Relaxed structures: Fm-3m MgSe(100) on I-42d CdGeAs2(100)

9 cells of MgSe(100) on 2 of CdGeAs2(100), with [01-1] along [001]; the film is strained by +3.1% and −2.6% in the plane and +0.0% along its normal. The learned potential PET-MAD placed the film on the substrate, for up to three pairs of terminations. DFT then relaxed up to 6 Å on each side of the interface, with the rest of the substrate held and the rest of the film rigid, and the same atoms of each slab alone.

The interface (64 As, 32 Cd, 32 Ge, 63 Mg and 63 Se atoms), relaxed in r2SCAN+rVV10:
254
Lattice="0 11.2657 0 -11.92 0 0 0 0 56" pbc="T T F"
Ge -9.542 1.925 6.879
Ge -3.582 1.925 6.879
Cd -8.89 8.522 8.226
Cd -2.93 8.522 8.226
As -6.963 6.931 8.448
As -1.003 6.931 8.448
As -9.697 3.547 8.605
As -3.737 3.547 8.605
As -7.97 1.732 8.762
As -2.01 1.732 8.762
As -10.715 10.197 8.771
As -4.755 10.197 8.771
Cd -11.816 2.871 10.11
Cd -5.856 2.871 10.11
Cd -8.752 5.803 10.064
Cd -2.792 5.803 10.064
Ge -6.031 8.477 10.083
Ge -0.071 8.477 10.083
Ge -9.02 0.016 10.212
Ge -3.06 0.016 10.212
As -7.477 9.884 11.483
As -1.517 9.884 11.483
As -10.596 7.047 11.57
As -4.636 7.047 11.57
As -10.305 1.415 11.704
As -4.345 1.415 11.704
As -7.441 4.24 11.762
As -1.481 4.24 11.762
Cd -5.96 0 13.112
Cd 0 0 13.112
Ge -8.94 2.816 13.112
Ge -2.98 2.816 13.112
Ge -5.96 5.633 13.112
Ge 0 5.633 13.112
Cd -8.94 8.449 13.112
Cd -2.98 8.449 13.112
As -10.43 4.225 14.431
As -4.47 4.225 14.431
As -7.621 1.408 14.602
As -1.661 1.408 14.602
As -7.279 7.041 14.602
As -1.319 7.041 14.602
As -10.43 9.857 14.773
As -4.47 9.857 14.773
Ge -8.94 0 16.092
Ge -2.98 0 16.092
Cd -5.96 2.816 16.092
Cd 0 2.816 16.092
Cd -8.94 5.633 16.092
Cd -2.98 5.633 16.092
Ge -5.96 8.449 16.092
Ge 0 8.449 16.092
As -7.45 9.857 17.411
As -1.49 9.857 17.411
As -10.259 1.408 17.582
As -4.299 1.408 17.582
As -10.601 7.041 17.582
As -4.641 7.041 17.582
As -7.45 4.225 17.753
As -1.49 4.225 17.753
Cd -5.96 0 19.072
Cd 0 0 19.072
Ge -8.94 2.816 19.072
Ge -2.98 2.816 19.072
Ge -5.96 5.633 19.072
Ge 0 5.633 19.072
Cd -8.94 8.449 19.072
Cd -2.98 8.449 19.072
As -10.43 4.225 20.391
As -4.47 4.225 20.391
As -7.621 1.408 20.562
As -1.661 1.408 20.562
As -7.279 7.041 20.562
As -1.319 7.041 20.562
As -10.43 9.857 20.733
As -4.47 9.857 20.733
Ge -8.94 0 22.052
Ge -2.98 0 22.052
Cd -5.96 2.816 22.052
Cd 0 2.816 22.052
Cd -8.94 5.633 22.052
Cd -2.98 5.633 22.052
Ge -5.96 8.449 22.052
Ge 0 8.449 22.052
As -7.45 9.857 23.371
As -1.49 9.857 23.371
As -10.259 1.408 23.542
As -4.299 1.408 23.542
As -10.601 7.041 23.542
As -4.641 7.041 23.542
As -7.45 4.225 23.713
As -1.49 4.225 23.713
Cd -5.96 0 25.032
Cd 0 0 25.032
Ge -8.94 2.816 25.032
Ge -2.98 2.816 25.032
Ge -5.96 5.633 25.032
Ge 0 5.633 25.032
Cd -8.94 8.449 25.032
Cd -2.98 8.449 25.032
As -10.417 4.248 26.443
As -4.502 4.197 26.381
As -1.599 1.444 26.475
As -7.329 6.967 26.497
As -1.28 7.058 26.468
As -4.454 9.923 26.519
As -7.581 1.439 26.593
As -10.427 9.867 26.63
Ge -6.012 8.553 27.756
Ge -2.968 0.01 27.887
Cd -3.013 5.747 27.927
Ge -9.023 0.034 28.037
Ge -11.886 8.442 27.969
Cd -0.074 2.838 28.177
Cd -5.79 2.709 28.252
Cd -8.905 5.69 28.273
As -1.769 9.568 29.154
As -4.38 7.652 29.349
As -7.667 9.587 29.253
As -3.849 1.408 29.637
As -10.087 1.55 29.638
As -1.816 4.232 29.724
As -10.577 7.287 29.688
As -7.267 4.254 29.956
Cd -5.557 10.824 30.082
Cd -0.09 11.223 30.11
Ge -5.734 5.947 30.198
Ge -11.828 5.36 30.6
Mg -2.769 4.258 32.502
Se -4.911 6.192 32.542
Mg -10.748 8.144 32.615
Mg -2.908 0.717 32.724
Mg -6.957 4.294 32.739
Se -1.021 6.399 32.69
Mg -2.894 8.253 32.698
Se -4.924 9.986 32.698
Se -8.813 10.053 32.733
Se -0.848 10.072 32.697
Se -4.901 2.499 32.752
Se -0.835 2.456 32.752
Mg -10.66 4.282 32.801
Se -8.813 6.292 32.784
Mg -10.728 0.668 32.888
Se -8.808 2.449 32.877
Mg -6.966 8.173 32.913
Mg -6.876 0.669 33.001
Mg -4.841 2.529 35.428
Mg -0.906 2.501 35.425
Se -2.881 4.409 35.397
Mg -8.85 6.268 35.444
Se -10.846 8.145 35.45
Se -2.907 8.117 35.39
Mg -8.867 10.007 35.441
Mg -0.865 10.031 35.441
Se -10.822 0.629 35.539
Se -2.88 0.604 35.458
Mg -8.831 2.516 35.511
Se -10.848 4.399 35.468
Se -6.836 4.398 35.488
Mg -4.863 6.21 35.547
Mg -0.88 6.257 35.461
Se -6.8 8.124 35.508
Mg -4.849 10.023 35.493
Se -6.829 0.604 35.564
Mg -10.822 0.627 38.2
Mg -6.849 0.627 38.2
Mg -2.876 0.627 38.2
Se -8.836 2.505 38.2
Se -4.862 2.505 38.2
Se -0.889 2.505 38.2
Mg -10.822 4.382 38.2
Mg -6.849 4.382 38.2
Mg -2.876 4.382 38.2
Se -8.836 6.26 38.2
Se -4.862 6.26 38.2
Se -0.889 6.26 38.2
Mg -10.822 8.137 38.2
Mg -6.849 8.137 38.2
Mg -2.876 8.137 38.2
Se -8.836 10.015 38.2
Se -4.862 10.015 38.2
Se -0.889 10.015 38.2
Se -10.822 0.627 40.926
Se -6.849 0.627 40.926
Se -2.876 0.627 40.926
Mg -8.836 2.505 40.926
Mg -4.862 2.505 40.926
Mg -0.889 2.505 40.926
Se -10.822 4.382 40.926
Se -6.849 4.382 40.926
Se -2.876 4.382 40.926
Mg -8.836 6.26 40.926
Mg -4.862 6.26 40.926
Mg -0.889 6.26 40.926
Se -10.822 8.137 40.926
Se -6.849 8.137 40.926
Se -2.876 8.137 40.926
Mg -8.836 10.015 40.926
Mg -4.862 10.015 40.926
Mg -0.889 10.015 40.926
Mg -10.822 0.627 43.651
Mg -6.849 0.627 43.651
Mg -2.876 0.627 43.651
Se -8.836 2.505 43.651
Se -4.862 2.505 43.651
Se -0.889 2.505 43.651
Mg -10.822 4.382 43.651
Mg -6.849 4.382 43.651
Mg -2.876 4.382 43.651
Se -8.836 6.26 43.651
Se -4.862 6.26 43.651
Se -0.889 6.26 43.651
Mg -10.822 8.137 43.651
Mg -6.849 8.137 43.651
Mg -2.876 8.137 43.651
Se -8.836 10.015 43.651
Se -4.862 10.015 43.651
Se -0.889 10.015 43.651
Se -10.825 0.623 46.333
Se -6.852 0.623 46.333
Se -2.878 0.623 46.333
Se -10.825 4.379 46.333
Se -6.852 4.379 46.333
Se -2.878 4.379 46.333
Se -10.825 8.134 46.333
Se -6.852 8.134 46.333
Se -2.878 8.134 46.333
Mg -8.835 2.505 46.439
Mg -4.862 2.505 46.439
Mg -0.889 2.505 46.439
Mg -8.835 6.26 46.439
Mg -4.862 6.26 46.439
Mg -0.889 6.26 46.439
Mg -8.835 10.015 46.439
Mg -4.862 10.015 46.439
Mg -0.889 10.015 46.439
Mg -10.815 0.624 48.96
Mg -6.842 0.624 48.96
Mg -2.869 0.624 48.96
Mg -10.815 4.379 48.96
Mg -6.842 4.379 48.96
Mg -2.869 4.379 48.96
Mg -10.815 8.134 48.96
Mg -6.842 8.134 48.96
Mg -2.869 8.134 48.96
Se -8.828 2.498 49.17
Se -4.855 2.498 49.17
Se -0.881 2.498 49.17
Se -8.828 6.253 49.17
Se -4.855 6.253 49.17
Se -0.881 6.253 49.17
Se -8.828 10.009 49.17
Se -4.855 10.009 49.17
Se -0.881 10.009 49.17

The strained slab of Fm-3m MgSe(100) alone (63 Mg and 63 Se atoms), relaxed in r2SCAN+rVV10:
126
Lattice="0 11.2657 0 -11.92 0 0 0 0 30.24" pbc="T T F"
Se -8.821 2.511 6.857
Se -4.848 2.511 6.857
Se -0.874 2.511 6.857
Se -8.821 6.266 6.857
Se -4.848 6.266 6.857
Se -0.874 6.266 6.857
Se -8.821 10.021 6.857
Se -4.848 10.021 6.857
Se -0.874 10.021 6.857
Mg -10.808 0.633 7.089
Mg -6.835 0.633 7.089
Mg -2.862 0.633 7.089
Mg -10.808 4.388 7.089
Mg -6.835 4.388 7.089
Mg -2.862 4.388 7.089
Mg -10.808 8.144 7.089
Mg -6.835 8.144 7.089
Mg -2.862 8.144 7.089
Mg -8.821 2.511 9.607
Mg -4.848 2.511 9.607
Mg -0.874 2.511 9.607
Mg -8.821 6.266 9.607
Mg -4.848 6.266 9.607
Mg -0.874 6.266 9.607
Mg -8.821 10.022 9.607
Mg -4.848 10.022 9.607
Mg -0.874 10.022 9.607
Se -10.808 0.633 9.7
Se -6.835 0.633 9.7
Se -2.861 0.633 9.7
Se -10.808 4.389 9.7
Se -6.835 4.389 9.7
Se -2.861 4.389 9.7
Se -10.808 8.144 9.7
Se -6.835 8.144 9.7
Se -2.861 8.144 9.7
Mg -10.806 0.635 12.395
Mg -6.833 0.635 12.395
Mg -2.86 0.635 12.395
Se -8.819 2.512 12.395
Se -4.846 2.512 12.395
Se -0.873 2.512 12.395
Mg -10.806 4.39 12.395
Mg -6.833 4.39 12.395
Mg -2.86 4.39 12.395
Se -8.819 6.268 12.395
Se -4.846 6.268 12.395
Se -0.873 6.268 12.395
Mg -10.806 8.145 12.395
Mg -6.833 8.145 12.395
Mg -2.86 8.145 12.395
Se -8.819 10.023 12.395
Se -4.846 10.023 12.395
Se -0.873 10.023 12.395
Se -10.806 0.635 15.12
Se -6.833 0.635 15.12
Se -2.86 0.635 15.12
Mg -8.819 2.512 15.12
Mg -4.846 2.512 15.12
Mg -0.873 2.512 15.12
Se -10.806 4.39 15.12
Se -6.833 4.39 15.12
Se -2.86 4.39 15.12
Mg -8.819 6.268 15.12
Mg -4.846 6.268 15.12
Mg -0.873 6.268 15.12
Se -10.806 8.145 15.12
Se -6.833 8.145 15.12
Se -2.86 8.145 15.12
Mg -8.819 10.023 15.12
Mg -4.846 10.023 15.12
Mg -0.873 10.023 15.12
Mg -10.806 0.635 17.846
Mg -6.833 0.635 17.846
Mg -2.86 0.635 17.846
Se -8.819 2.512 17.846
Se -4.846 2.512 17.846
Se -0.873 2.512 17.846
Mg -10.806 4.39 17.846
Mg -6.833 4.39 17.846
Mg -2.86 4.39 17.846
Se -8.819 6.268 17.846
Se -4.846 6.268 17.846
Se -0.873 6.268 17.846
Mg -10.806 8.145 17.846
Mg -6.833 8.145 17.846
Mg -2.86 8.145 17.846
Se -8.819 10.023 17.846
Se -4.846 10.023 17.846
Se -0.873 10.023 17.846
Se -10.809 0.631 20.527
Se -6.835 0.631 20.527
Se -2.862 0.631 20.527
Se -10.809 4.386 20.527
Se -6.835 4.386 20.527
Se -2.862 4.386 20.527
Se -10.809 8.142 20.527
Se -6.835 8.142 20.527
Se -2.862 8.142 20.527
Mg -8.819 2.513 20.634
Mg -4.846 2.513 20.634
Mg -0.873 2.513 20.634
Mg -8.819 6.268 20.634
Mg -4.846 6.268 20.634
Mg -0.873 6.268 20.634
Mg -8.819 10.023 20.634
Mg -4.846 10.023 20.634
Mg -0.873 10.023 20.634
Mg -10.799 0.632 23.154
Mg -6.826 0.632 23.154
Mg -2.852 0.632 23.154
Mg -10.799 4.387 23.154
Mg -6.826 4.387 23.154
Mg -2.852 4.387 23.154
Mg -10.799 8.142 23.154
Mg -6.826 8.142 23.154
Mg -2.852 8.142 23.154
Se -8.812 2.506 23.365
Se -4.839 2.506 23.365
Se -0.865 2.506 23.365
Se -8.812 6.261 23.365
Se -4.839 6.261 23.365
Se -0.865 6.261 23.365
Se -8.812 10.016 23.365
Se -4.839 10.016 23.365
Se -0.865 10.016 23.365

The interface (64 As, 32 Cd, 32 Ge, 63 Mg and 63 Se atoms), relaxed in r2SCAN+rVV10:
254
Lattice="0 11.2657 0 -11.92 0 0 0 0 56" pbc="T T F"
As -7.054 0.452 6.7
As -1.094 0.452 6.7
As -11.176 10.051 6.908
As -5.216 10.051 6.908
Ge -8.968 11.015 8.254
Ge -3.008 11.015 8.254
Cd -6.384 2.296 8.435
Cd -0.424 2.296 8.435
Ge -6.465 8.421 8.357
Ge -0.505 8.421 8.357
Cd -8.351 6.512 8.543
Cd -2.391 6.512 8.543
As -10.137 1.492 9.572
As -4.177 1.492 9.572
As -10.712 7.091 9.579
As -4.752 7.091 9.579
As -7.474 4.28 9.792
As -1.514 4.28 9.792
As -7.612 9.88 9.918
As -1.652 9.88 9.918
Cd -11.797 0.12 11.163
Cd -5.838 0.12 11.163
Ge -8.937 2.848 11.177
Ge -2.977 2.848 11.177
Ge -11.874 5.62 11.152
Ge -5.914 5.62 11.152
Cd -9.107 8.306 11.287
Cd -3.147 8.306 11.287
As -10.43 4.225 12.509
As -4.47 4.225 12.509
As -7.621 1.408 12.68
As -1.661 1.408 12.68
As -7.279 7.041 12.68
As -1.319 7.041 12.68
As -10.43 9.857 12.851
As -4.47 9.857 12.851
Ge -8.94 0 14.17
Ge -2.98 0 14.17
Cd -5.96 2.816 14.17
Cd 0 2.816 14.17
Cd -8.94 5.633 14.17
Cd -2.98 5.633 14.17
Ge -5.96 8.449 14.17
Ge 0 8.449 14.17
As -7.45 9.857 15.489
As -1.49 9.857 15.489
As -10.259 1.408 15.66
As -4.299 1.408 15.66
As -10.601 7.041 15.66
As -4.641 7.041 15.66
As -7.45 4.225 15.831
As -1.49 4.225 15.831
Cd -5.96 0 17.15
Cd 0 0 17.15
Ge -8.94 2.816 17.15
Ge -2.98 2.816 17.15
Ge -5.96 5.633 17.15
Ge 0 5.633 17.15
Cd -8.94 8.449 17.15
Cd -2.98 8.449 17.15
As -10.43 4.225 18.469
As -4.47 4.225 18.469
As -7.621 1.408 18.64
As -1.661 1.408 18.64
As -7.279 7.041 18.64
As -1.319 7.041 18.64
As -10.43 9.857 18.811
As -4.47 9.857 18.811
Ge -8.94 0 20.13
Ge -2.98 0 20.13
Cd -5.96 2.816 20.13
Cd 0 2.816 20.13
Cd -8.94 5.633 20.13
Cd -2.98 5.633 20.13
Ge -5.96 8.449 20.13
Ge 0 8.449 20.13
As -7.45 9.857 21.449
As -1.49 9.857 21.449
As -10.259 1.408 21.62
As -4.299 1.408 21.62
As -10.601 7.041 21.62
As -4.641 7.041 21.62
As -7.45 4.225 21.791
As -1.49 4.225 21.791
Cd -5.96 0 23.11
Cd 0 0 23.11
Ge -8.94 2.816 23.11
Ge -2.98 2.816 23.11
Ge -5.96 5.633 23.11
Ge 0 5.633 23.11
Cd -8.94 8.449 23.11
Cd -2.98 8.449 23.11
As -10.43 4.225 24.429
As -4.47 4.225 24.429
As -7.621 1.408 24.6
As -1.661 1.408 24.6
As -7.279 7.041 24.6
As -1.319 7.041 24.6
As -10.43 9.857 24.771
As -4.47 9.857 24.771
Cd -11.682 2.567 26.016
Ge -9.016 0.001 26.099
Cd -5.819 2.712 26.072
Cd -9.061 5.759 26.084
Cd -3.104 5.761 26.054
Ge -5.996 8.535 26.068
Ge -0.046 8.53 26.105
Ge -2.953 11.188 26.143
As -1.453 4.113 27.22
As -7.354 4.319 27.475
As -7.473 9.929 27.456
As -4.668 7.234 27.599
As -1.265 10.072 27.564
As -4.249 1.312 27.719
As -10.735 7.085 27.672
As -10.266 1.258 27.755
Ge -8.588 2.697 28.817
Ge -0.115 5.329 28.806
Cd -2.504 8.115 28.798
Cd -6.638 0.842 28.86
Ge -2.621 2.736 28.851
Ge -5.807 5.536 28.897
Cd -8.66 8.034 28.893
Cd -0.28 2.121 29.961
As -10.3 3.978 30.069
As -3.931 4.434 30.114
As -1.95 5.993 30.402
As -6.754 7.176 30.51
Se -7.707 6.039 32.516
Mg -9.794 4.192 32.712
Se -3.706 9.891 32.737
Se -7.66 2.34 32.778
Se -11.673 9.882 32.76
Se -7.737 9.877 32.787
Se -11.783 2.281 32.868
Se -3.668 2.322 32.907
Mg -5.571 4.183 32.897
Mg -1.777 4.376 32.947
Se -11.615 6.182 32.944
Mg -5.648 8.079 32.906
Mg -9.663 0.483 33.025
Mg -5.702 0.502 33.038
Mg -1.743 7.946 32.971
Mg -9.721 8.045 33.042
Mg -1.774 0.429 33.086
Se -3.806 6.179 33.117
Mg -7.694 2.384 35.517
Se -9.638 4.264 35.506
Mg -11.675 9.873 35.549
Se -9.699 0.502 35.641
Se -5.706 0.481 35.648
Mg -11.692 2.372 35.611
Mg -3.707 2.376 35.584
Se -5.75 4.248 35.612
Se -1.715 4.243 35.639
Mg -11.655 6.12 35.596
Se -9.637 7.998 35.645
Se -5.766 8.023 35.612
Se -1.724 8.025 35.648
Mg -7.699 9.895 35.569
Mg -3.726 9.859 35.551
Se -1.741 0.463 35.688
Mg -7.67 6.12 35.701
Mg -3.74 6.136 35.686
Mg -9.682 0.494 38.348
Mg -5.709 0.494 38.348
Mg -1.736 0.494 38.348
Se -11.669 2.372 38.348
Se -7.696 2.372 38.348
Se -3.722 2.372 38.348
Mg -9.682 4.249 38.348
Mg -5.709 4.249 38.348
Mg -1.736 4.249 38.348
Se -11.669 6.127 38.348
Se -7.696 6.127 38.348
Se -3.722 6.127 38.348
Mg -9.682 8.005 38.348
Mg -5.709 8.005 38.348
Mg -1.736 8.005 38.348
Se -11.669 9.882 38.348
Se -7.696 9.882 38.348
Se -3.722 9.882 38.348
Se -9.682 0.494 41.073
Se -5.709 0.494 41.073
Se -1.736 0.494 41.073
Mg -11.669 2.372 41.073
Mg -7.696 2.372 41.073
Mg -3.722 2.372 41.073
Se -9.682 4.249 41.073
Se -5.709 4.249 41.073
Se -1.736 4.249 41.073
Mg -11.669 6.127 41.073
Mg -7.696 6.127 41.073
Mg -3.722 6.127 41.073
Se -9.682 8.005 41.073
Se -5.709 8.005 41.073
Se -1.736 8.005 41.073
Mg -11.669 9.882 41.073
Mg -7.696 9.882 41.073
Mg -3.722 9.882 41.073
Mg -9.682 0.494 43.798
Mg -5.709 0.494 43.798
Mg -1.736 0.494 43.798
Se -11.669 2.372 43.798
Se -7.696 2.372 43.798
Se -3.722 2.372 43.798
Mg -9.682 4.249 43.798
Mg -5.709 4.249 43.798
Mg -1.736 4.249 43.798
Se -11.669 6.127 43.798
Se -7.696 6.127 43.798
Se -3.722 6.127 43.798
Mg -9.682 8.005 43.798
Mg -5.709 8.005 43.798
Mg -1.736 8.005 43.798
Se -11.669 9.882 43.798
Se -7.696 9.882 43.798
Se -3.722 9.882 43.798
Se -9.685 0.491 46.48
Se -5.712 0.491 46.48
Se -1.738 0.491 46.48
Se -9.685 4.246 46.48
Se -5.712 4.246 46.48
Se -1.738 4.246 46.48
Se -9.685 8.001 46.48
Se -5.712 8.001 46.48
Se -1.738 8.001 46.48
Mg -11.669 2.372 46.587
Mg -7.695 2.372 46.587
Mg -3.722 2.372 46.587
Mg -11.669 6.127 46.587
Mg -7.695 6.127 46.587
Mg -3.722 6.127 46.587
Mg -11.669 9.883 46.587
Mg -7.695 9.883 46.587
Mg -3.722 9.883 46.587
Mg -9.675 0.491 49.107
Mg -5.702 0.491 49.107
Mg -1.728 0.491 49.107
Mg -9.675 4.246 49.107
Mg -5.702 4.246 49.107
Mg -1.728 4.246 49.107
Mg -9.675 8.002 49.107
Mg -5.702 8.002 49.107
Mg -1.728 8.002 49.107
Se -11.661 2.365 49.317
Se -7.688 2.365 49.317
Se -3.715 2.365 49.317
Se -11.661 6.121 49.317
Se -7.688 6.121 49.317
Se -3.715 6.121 49.317
Se -11.661 9.876 49.317
Se -7.688 9.876 49.317
Se -3.715 9.876 49.317
